Relaxed surfaces of Ti7ZrN8 (Fm-3m)

Miller indices refer to the conventional cell with roughly a = 8.6 Å. A slab's termination, or an adsorbate's site, needn't be the most stable one. Unless it was free, the lattice is the bulk crystal's, which may come from another functional.

A (100) slab (24 N, 21 Ti and 3 Zr atoms), relaxed in r2SCAN with the first 16 atoms held:
48
Lattice="6.0591 0 0 0 6.0591 0 0 0 25.7634" pbc="T T F"
Zr 0 0 11.784
Ti 3.03 0 11.784
N 1.552 1.552 11.784
N 4.507 1.552 11.784
Ti 0 3.03 11.784
Ti 3.03 3.03 11.784
N 1.552 4.507 11.784
N 4.507 4.507 11.784
N 3.03 0 13.927
Ti 1.515 1.515 13.927
Ti 4.544 1.515 13.927
N 0 3.03 13.927
N 3.03 3.03 13.874
Ti 1.515 4.544 13.927
Ti 4.544 4.544 13.927
N 0 0 13.979
N 1.477 1.477 7.468
N 4.582 1.477 7.468
Zr 3.03 3.03 7.512
N 1.477 4.582 7.468
N 4.582 4.582 7.468
Ti 0 0 7.65
Ti 3.03 0 7.675
Ti 0 3.03 7.675
N 0 0 9.591
N 3.03 3.03 9.636
N 3.03 0 9.651
Ti 1.523 1.523 9.673
Ti 4.536 1.523 9.673
N 0 3.03 9.651
Ti 1.523 4.536 9.673
Ti 4.536 4.536 9.673
Ti 0 0 16.046
Ti 3.03 0 16.037
Ti 0 3.03 16.037
Zr 3.03 3.03 16.047
N 1.477 1.477 16.074
N 4.583 1.477 16.074
N 1.477 4.583 16.074
N 4.583 4.583 16.074
Ti 1.501 1.501 18.073
Ti 4.558 1.501 18.073
Ti 1.501 4.558 18.073
Ti 4.558 4.558 18.073
N 0 0 18.24
N 3.03 0 18.222
N 0 3.03 18.222
N 3.03 3.03 18.295
